Relaxed structures: Fdd2 Ag2O3(010) on I41/amd In2S3(001)

3 cells of Ag2O3(010) on 1 of In2S3(001), with [10-3] along [010]; the film is strained by +3.2% and −0.5% in the plane and −1.0% along its normal. The learned potential PET-MAD placed the film on the substrate, for up to three pairs of terminations. DFT then relaxed up to 6 Å on each side of the interface, with the rest of the substrate held and the rest of the film rigid, and the same atoms of each slab alone.

The strained slab of Fdd2 Ag2O3(010) alone (42 Ag and 63 O atoms), relaxed in r2SCAN+rVV10:
105
Lattice="7.6427 0 0 0 7.6427 0 0 0 34.56" pbc="T T F"
O 1.466 2.146 6.731
O 4.035 4.702 6.737
O 6.572 7.242 6.733
Ag 1.494 0.262 7.229
Ag 4.055 2.815 7.235
Ag 6.583 5.356 7.223
O 4.07 0.87 7.506
O 6.606 3.411 7.494
O 1.527 5.961 7.503
Ag 0.825 3.21 8.247
Ag 5.928 0.662 8.251
Ag 3.384 5.763 8.253
O 2.774 3.191 8.845
O 0.232 0.646 8.853
O 5.328 5.745 8.857
O 5.293 1.831 9.825
O 0.197 4.378 9.824
O 2.747 6.929 9.827
Ag 3.3 1.931 10.33
Ag 5.85 4.48 10.334
Ag 0.755 7.026 10.333
O 1.438 2.066 10.931
O 3.986 4.613 10.934
O 6.535 7.162 10.932
Ag 6.362 1.388 11.493
Ag 1.267 3.935 11.492
Ag 3.814 6.483 11.494
O 3.739 0.841 11.957
O 6.287 3.388 11.957
O 1.191 5.936 11.957
O 7.559 0.841 13.052
O 2.464 3.388 13.052
O 5.011 5.936 13.052
Ag 2.542 1.374 13.502
Ag 5.09 3.922 13.502
Ag 7.637 6.469 13.502
O 5.251 2.051 14.103
O 0.156 4.598 14.103
O 2.704 7.146 14.103
Ag 7.119 1.907 14.703
Ag 2.024 4.455 14.703
Ag 4.572 7.003 14.703
O 1.484 1.849 15.151
O 4.032 4.396 15.151
O 6.579 6.944 15.151
O 4.031 0.573 16.244
O 6.579 3.121 16.244
O 1.483 5.669 16.244
Ag 2.023 0.634 16.693
Ag 4.571 3.182 16.693
Ag 7.119 5.73 16.693
O 0.158 0.776 17.297
O 2.706 3.324 17.297
O 5.253 5.871 17.297
Ag 5.089 0.1 17.894
Ag 7.636 2.648 17.894
Ag 2.541 5.196 17.894
O 5.013 2.115 18.342
O 7.56 4.662 18.342
O 2.465 7.21 18.342
O 1.19 2.114 19.438
O 3.738 4.662 19.438
O 6.285 7.21 19.438
Ag 1.268 0.1 19.888
Ag 3.816 2.648 19.888
Ag 6.364 5.196 19.888
O 3.977 0.777 20.489
O 6.525 3.325 20.489
O 1.43 5.872 20.489
Ag 5.845 0.634 21.089
Ag 0.75 3.181 21.089
Ag 3.298 5.729 21.089
O 0.21 0.575 21.537
O 2.758 3.122 21.537
O 5.305 5.67 21.537
O 5.305 1.847 22.629
O 0.21 4.395 22.629
O 2.757 6.942 22.629
Ag 3.29 1.895 23.082
Ag 5.838 4.443 23.082
Ag 0.743 6.99 23.082
O 1.422 2.069 23.669
O 3.97 4.616 23.669
O 6.518 7.164 23.669
Ag 6.373 1.394 24.281
Ag 1.278 3.941 24.281
Ag 3.826 6.489 24.281
O 3.744 0.851 24.764
O 6.292 3.398 24.764
O 1.197 5.946 24.764
O 7.637 0.906 25.767
O 2.541 3.454 25.767
O 5.089 6.001 25.767
Ag 2.555 1.484 26.335
Ag 5.103 4.032 26.335
Ag 0.008 6.58 26.335
O 5.33 2.189 27.148
O 0.235 4.737 27.148
O 2.783 7.285 27.148
Ag 7.294 2.228 27.382
Ag 2.199 4.776 27.382
Ag 4.747 7.323 27.382
O 1.544 2.187 27.872
O 4.091 4.734 27.872
O 6.639 7.282 27.872
